Relaxed surfaces of LiCa4B3N6 (Im-3m)

Miller indices refer to the conventional cell with roughly a = 7.1 Å. A slab's termination, or an adsorbate's site, needn't be the most stable one. Unless it was free, the lattice is the bulk crystal's, which may come from another functional.

A (211) slab (12 B, 16 Ca, 4 Li and 24 N atoms), relaxed in r2SCAN+rVV10:
56
Lattice="6.1159 0 0 0 9.9873 0 0 0 27.6401" pbc="T T F"
Ca 0.788 7.62 7.961
N 2.475 6.066 8.069
B 3.563 6.797 8.237
N 0.931 9.778 8.536
N 4.669 7.446 8.684
Ca 4.99 9.838 9.547
B 1.854 9.982 9.454
Ca 5.304 5.242 9.599
Li 2.022 5.156 9.756
N 2.748 0.13 10.468
N 0.823 3.646 10.488
N 0.872 6.641 10.617
Ca 3.122 7.64 10.849
B 0.02 2.649 10.872
Ca 3.003 2.472 10.964
N 3.494 5.005 11.118
B 0.056 7.586 11.081
N 5.337 1.682 11.352
N 5.375 8.519 11.605
Ca 0.995 0.103 12.301
B 4.152 5.079 12.282
Li 4.09 0.075 12.389
Ca 1.082 5.106 12.473
N 2.782 1.679 13.225
N 2.796 8.537 13.237
N 4.813 5.151 13.437
B 2.034 2.611 13.823
Ca 5.107 2.614 13.77
B 2.044 7.605 13.817
Ca 5.086 7.607 13.87
N 5.38 0.157 14.203
N 1.281 3.543 14.403
N 1.295 6.672 14.415
Ca 2.996 0.112 15.167
Ca 3.083 5.096 15.339
Li 6.103 5.068 15.251
B 6.041 0.086 15.358
N 4.818 3.525 16.035
N 4.856 6.675 16.288
N 0.583 0.012 16.522
B 4.021 2.593 16.56
Ca 1.074 7.465 16.676
Ca 0.955 2.647 16.791
B 4.057 7.643 16.768
N 3.205 1.647 17.023
N 1.329 5.124 17.172
N 3.255 8.639 17.152
Li 2.055 0.162 17.884
Ca 4.889 0.248 18.041
Ca 5.203 4.844 18.093
B 2.223 4.988 18.186
N 5.524 2.452 18.956
N 3.146 4.784 19.105
B 0.514 1.803 19.403
N 1.602 1.072 19.571
Ca 3.29 2.626 19.679

A (321) slab (18 B, 24 Ca, 6 Li and 36 N atoms), relaxed in r2SCAN+rVV10 with the first 34 atoms held:
84
Lattice="6.1159 0 0 -2.0386 15.2558 0 0 0 27.7687" pbc="T T F"
B 0 1.635 11.641
Ca 3.058 1.635 11.641
Ca -1.019 9.262 11.641
B 2.039 9.262 11.641
N 0.769 5.716 11.872
N 5.347 0.607 11.997
N 3.308 4.02 12.46
B 0 6.538 12.585
Ca 3.058 6.538 12.585
Ca -1.019 14.166 12.585
Li 2.039 14.166 12.585
N 2.808 9.057 12.709
N 0.769 12.47 13.172
N -0.769 7.36 13.297
Ca 1.019 3.814 13.528
B 4.077 3.814 13.528
B 0 11.442 13.528
Ca 3.058 11.442 13.528
N 2.808 0.267 13.76
N -0.769 10.414 13.884
N 3.308 13.827 14.348
B 2.039 1.09 14.472
Ca 5.097 1.09 14.472
Ca 1.019 8.718 14.472
Li 4.077 8.718 14.472
N 4.846 3.608 14.596
N 2.808 7.021 15.06
N 1.269 1.912 15.184
B 2.039 5.993 15.416
Ca 5.097 5.993 15.416
Ca 1.019 13.621 15.416
B 4.077 13.621 15.416
N 2.808 10.075 15.647
N 1.269 4.966 15.772
N 0.565 11.039 7.603
B 1.624 11.782 7.88
Ca -1.133 12.596 7.89
N 2.722 12.353 8.427
N 5.043 1.541 8.483
Ca 1.125 1.813 8.793
N -0.901 14.697 8.779
Ca 3.228 9.978 8.92
B 4.048 2.27 8.953
Li -0.005 9.861 9.051
N 4.966 8.189 9.405
N 3.096 2.971 9.6
Ca 2.938 14.68 9.603
B 4.126 7.194 9.733
B -0.057 14.585 9.796
Ca 1.066 7.121 9.926
N -1.145 11.15 10.109
N 3.287 6.253 10.185
N 1.404 9.447 10.471
Ca 4.816 4.289 10.639
Ca 1.157 12.09 10.663
B 4.165 11.973 10.792
N 0.768 14.495 10.843
Li 2.036 4.189 10.85
N 0.708 2.711 11.277
N 3.377 12.747 11.529
N -0.809 8.424 16.164
Ca -0.991 10.709 16.207
Li 0.059 3.408 16.363
B 2.027 10.879 16.373
Ca 3.066 3.366 16.486
N -1.426 13.336 16.596
N 4.911 1.368 16.985
N 1.244 11.758 17.032
B 0.036 8.161 17.194
Ca 1.119 0.785 17.269
B 4.039 0.447 17.387
Ca 3.058 8.038 17.354
N 4.952 4.542 17.507
N 1.192 14.636 17.563
Li 0.06 13.117 17.774
Ca 2.798 13.131 18.045
B 4.106 5.381 18.144
N 0.902 7.871 18.129
N 1.315 2.921 18.242
Ca 1.051 5.534 18.318
N 3.22 6.185 18.668
B 2.28 2.447 19.105
Ca 5.167 2.772 19.058
N 3.261 1.89 19.77

A (100) slab (9 B, 12 Ca, 3 Li and 18 N atoms), relaxed in r2SCAN+rVV10:
42
Lattice="7.0621 0 0 0 7.0621 0 0 0 25.6131" pbc="T T F"
N 3.531 3.531 7.794
Ca 5.172 1.89 7.887
Ca 1.89 5.172 7.887
B 3.531 3.531 9.132
B 3.531 0 9.291
N 4.857 0.143 9.326
N 6.919 2.205 9.326
B 0 3.531 9.291
N 0.143 4.857 9.326
N 2.205 6.919 9.326
Li 0 0 9.497
N 3.531 3.531 10.474
Ca 1.788 1.788 10.871
Ca 5.274 5.274 10.871
Ca 5.297 1.765 11.17
Ca 1.765 5.297 11.17
N 0 0 11.479
B 0 0 12.807
B 3.531 0 12.807
N 3.531 1.334 12.807
B 0 3.531 12.807
N 1.334 3.531 12.807
Li 3.531 3.531 12.807
N 5.728 3.531 12.807
N 3.531 5.728 12.807
N 0 0 14.134
Ca 1.765 1.765 14.443
Ca 5.297 5.297 14.443
Ca 5.274 1.788 14.742
Ca 1.788 5.274 14.742
N 3.531 3.531 15.139
Li 0 0 16.116
B 3.531 0 16.323
N 2.205 0.143 16.287
N 0.143 2.205 16.287
B 0 3.531 16.323
N 6.919 4.857 16.287
N 4.857 6.919 16.287
B 3.531 3.531 16.481
Ca 1.89 1.89 17.726
Ca 5.172 5.172 17.726
N 3.531 3.531 17.819

A (110) slab (9 B, 12 Ca, 3 Li and 18 N atoms), relaxed in r2SCAN+rVV10 with the first 14 atoms held:
42
Lattice="6.1159 0 0 -2.0386 5.7662 0 0 0 28.4461" pbc="T T F"
B 0 0 12.504
Ca 3.058 0 12.504
N 0.769 1.088 12.504
Ca -1.019 2.883 12.504
Li 2.039 2.883 12.504
N 3.308 4.678 12.504
N 3.308 1.985 14.058
N 0.769 3.781 14.058
Ca 1.019 1.442 15
B 4.077 1.442 15
B 0 4.325 15
Ca 3.058 4.325 15
N 4.846 0.898 15.942
N -0.769 4.868 15.942
Ca 3.058 0 7.505
Ca -1.019 2.883 7.505
B 2.039 2.883 7.504
N 1.262 1.785 7.57
N 2.815 3.981 7.57
Li 0 0 7.757
N 4.796 0.934 8.897
N -0.718 4.833 8.897
B 4.061 1.453 9.891
B 0.016 4.313 9.891
Ca 1.038 1.467 10.053
Ca 3.04 4.299 10.053
N 3.323 1.975 10.859
N 0.754 3.791 10.859
N 1.27 1.796 17.398
B 2.039 2.883 17.422
N 2.808 3.971 17.398
Li 0 0 17.549
Ca 3.058 0 17.571
Ca -1.019 2.883 17.571
N 4.928 0.84 19.02
N -0.85 4.926 19.02
B 4.089 1.433 19.881
B -0.012 4.333 19.881
Ca 1.042 1.474 20.02
Ca 3.035 4.292 20.02
N 3.198 2.063 20.611
N 0.879 3.703 20.611

A (210) slab (21 B, 28 Ca, 7 Li and 42 N atoms), relaxed in r2SCAN+rVV10 with the first 49 atoms held:
98
Lattice="7.0621 0 0 0 15.7913 0 0 0 28.8446" pbc="T T F"
N 0 13.616 11.86
B 0 1.579 12.247
N 1.332 1.579 12.247
Li 3.531 1.579 12.247
N 5.73 1.579 12.247
B 0 9.475 12.247
B 3.531 9.475 12.247
N 0 5.333 12.635
N 0 10.666 12.843
Ca 1.766 7.106 13.037
Ca 5.297 7.106 13.037
Ca 1.766 15.002 13.037
Ca 5.297 15.002 13.037
N 3.531 3.546 13.231
N 3.531 8.879 13.439
B 0 4.737 13.827
B 3.531 4.737 13.827
Li 0 12.633 13.827
N 2.199 12.633 13.827
B 3.531 12.633 13.827
N 4.863 12.633 13.827
N 3.531 0.596 14.214
N 3.531 5.929 14.422
Ca 1.766 2.369 14.616
Ca 5.297 2.369 14.616
Ca 1.766 10.264 14.616
Ca 5.297 10.264 14.616
N 0 14.6 14.81
N 0 4.142 15.018
B 0 0 15.406
B 3.531 0 15.406
B 0 7.896 15.406
N 1.332 7.896 15.406
Li 3.531 7.896 15.406
N 5.73 7.896 15.406
N 0 11.65 15.793
N 0 1.192 16.001
Ca 1.766 5.527 16.195
Ca 5.297 5.527 16.195
Ca 1.766 13.423 16.195
Ca 5.297 13.423 16.195
N 3.531 9.862 16.389
N 3.531 15.195 16.597
Li 0 3.158 16.985
N 2.199 3.158 16.985
B 3.531 3.158 16.985
N 4.863 3.158 16.985
B 0 11.054 16.985
B 3.531 11.054 16.985
Li 0 0.359 7.334
B 3.531 15.405 7.459
N 2.191 15.355 7.564
N 4.871 15.355 7.564
Ca 1.745 13.293 8.352
Ca 5.317 13.293 8.352
N 0 1.78 8.694
B 0 10.921 9.063
N 1.347 10.941 9.124
N 5.715 10.941 9.124
B 0 2.999 9.242
Li 3.531 11.108 9.438
N 0 14.497 9.358
Ca 1.668 0.58 9.638
Ca 5.394 0.58 9.638
N 0 4.135 9.938
Ca 1.76 8.687 10.05
Ca 5.302 8.687 10.05
N 3.531 12.991 9.999
Li 0 6.052 10.645
B 0 14.061 10.616
B 3.531 14.216 10.561
B 3.531 6.412 10.652
N 2.193 6.454 10.712
N 4.869 6.454 10.712
N 3.531 10.007 11.012
N 3.531 15.419 11.128
Ca 1.671 4.064 11.481
Ca 5.391 4.064 11.481
N 0 8.327 11.555
Ca 1.733 11.858 11.564
Ca 5.329 11.858 11.564
N 3.531 12.364 17.196
N 3.531 6.775 17.48
Ca 1.708 0.789 17.633
Ca 5.354 0.789 17.633
Ca 1.715 8.7 17.848
Ca 5.347 8.7 17.848
N 0 4.952 17.917
N 0 10.259 18.028
B 0 6.222 18.393
B 3.531 5.966 18.565
N 0 15.449 18.711
N 0 7.465 18.77
Ca 1.611 3.941 19.27
Ca 5.451 3.941 19.27
B 0 0.817 19.367
N 0 2.171 19.417
N 3.531 5.054 19.539
